Relaxed surfaces of ReAlSi (P4/nmm)

Miller indices refer to the conventional cell with roughly a = 3.2 Å, c = 8.0 Å. A slab's termination, or an adsorbate's site, needn't be the most stable one. Unless it was free, the lattice is the bulk crystal's, which may come from another functional.

A (001) slab (2 Al, 2 Re and 2 Si atoms), relaxed in RPBE:
6
Lattice="3.2085 0 0 0 3.2085 0 0 0 21.1971" pbc="T T F"
Al 0.802 0.802 7.284
Re 2.406 2.406 8.741
Si 0.802 0.802 9.927
Si 2.406 2.406 11.27
Re 0.802 0.802 12.456
Al 2.406 2.406 13.913

A (001) slab with C added as an adsorbate (8 Al, 1 C, 8 Re and 8 Si atoms), relaxed in RPBE with the first 12 atoms held:
25
Lattice="6.4171 0 0 0 6.4171 0 0 0 21.1971" pbc="T T F"
Al 0.802 0.802 6.034
Al 4.011 0.802 6.034
Al 0.802 4.011 6.034
Al 4.011 4.011 6.034
Re 2.406 2.406 7.491
Re 5.615 2.406 7.491
Re 2.406 5.615 7.491
Re 5.615 5.615 7.491
Si 0.802 0.802 8.677
Si 4.011 0.802 8.677
Si 0.802 4.011 8.677
Si 4.011 4.011 8.677
Si 2.432 2.432 10.067
Si 5.589 2.432 10.067
Si 2.432 5.589 10.067
Si 5.589 5.589 10.067
Re 0.802 0.802 11.055
Re 4.011 4.011 11.211
Re 4.01 0.802 11.263
Re 0.802 4.01 11.263
Al 2.209 2.209 12.807
Al 5.813 2.208 12.807
Al 2.208 5.813 12.807
Al 5.813 5.813 12.807
C 0.802 0.802 13.468

A (001) slab with C added as an adsorbate (8 Al, 1 C, 8 Re and 8 Si atoms), relaxed in RPBE with the first 12 atoms held:
25
Lattice="6.4171 0 0 0 6.4171 0 0 0 21.1971" pbc="T T F"
Al 0.802 0.802 6.034
Al 4.011 0.802 6.034
Al 0.802 4.011 6.034
Al 4.011 4.011 6.034
Re 2.406 2.406 7.491
Re 5.615 2.406 7.491
Re 2.406 5.615 7.491
Re 5.615 5.615 7.491
Si 0.802 0.802 8.677
Si 4.011 0.802 8.677
Si 0.802 4.011 8.677
Si 4.011 4.011 8.677
Si 2.406 2.384 10.02
Si 5.615 2.432 10.032
Si 2.406 5.638 10.02
Si 5.615 5.59 10.032
Re 0.748 0.802 11.217
Re 4.065 0.802 11.217
Re 0.798 4.011 11.217
Re 4.015 4.011 11.218
Al 2.406 2.416 12.62
Al 2.406 5.606 12.62
C 5.615 0.802 12.901
Al 5.615 2.683 12.857
Al 5.615 5.338 12.857

A (001) slab with O added as an adsorbate (8 Al, 1 O, 8 Re and 8 Si atoms), relaxed in RPBE with the first 12 atoms held:
25
Lattice="6.4171 0 0 0 6.4171 0 0 0 21.1971" pbc="T T F"
Al 0.802 0.802 6.034
Al 4.011 0.802 6.034
Al 0.802 4.011 6.034
Al 4.011 4.011 6.034
Re 2.406 2.406 7.491
Re 5.615 2.406 7.491
Re 2.406 5.615 7.491
Re 5.615 5.615 7.491
Si 0.802 0.802 8.677
Si 4.011 0.802 8.677
Si 0.802 4.011 8.677
Si 4.011 4.011 8.677
Si 2.406 2.439 10.023
Si 2.406 5.582 10.023
Si 5.615 2.41 10.051
Si 5.615 5.612 10.051
Re 0.833 0.802 11.126
Re 3.979 0.802 11.126
Re 0.78 4.011 11.26
Re 4.033 4.011 11.26
Al 2.406 2.432 12.655
Al 2.406 5.59 12.655
Al 5.615 2.219 12.809
Al 5.615 5.802 12.809
O 5.629 0.802 13.925

A (001) slab with O added as an adsorbate (8 Al, 1 O, 8 Re and 8 Si atoms), relaxed in RPBE with the first 12 atoms held:
25
Lattice="6.4171 0 0 0 6.4171 0 0 0 21.1971" pbc="T T F"
Al 0.802 0.802 6.034
Al 4.011 0.802 6.034
Al 0.802 4.011 6.034
Al 4.011 4.011 6.034
Re 2.406 2.406 7.491
Re 5.615 2.406 7.491
Re 2.406 5.615 7.491
Re 5.615 5.615 7.491
Si 0.802 0.802 8.677
Si 4.011 0.802 8.677
Si 0.802 4.011 8.677
Si 4.011 4.011 8.677
Si 2.42 2.42 10.035
Si 5.59 2.437 10.039
Si 2.437 5.59 10.039
Si 5.61 5.61 10.029
Re 0.823 0.823 11.108
Re 4.033 0.798 11.25
Re 0.798 4.033 11.25
Re 3.99 3.99 11.218
Al 5.767 2.308 12.73
Al 2.387 2.387 12.725
Al 5.527 5.527 12.675
Al 2.308 5.767 12.73
O 1.168 1.168 13.446
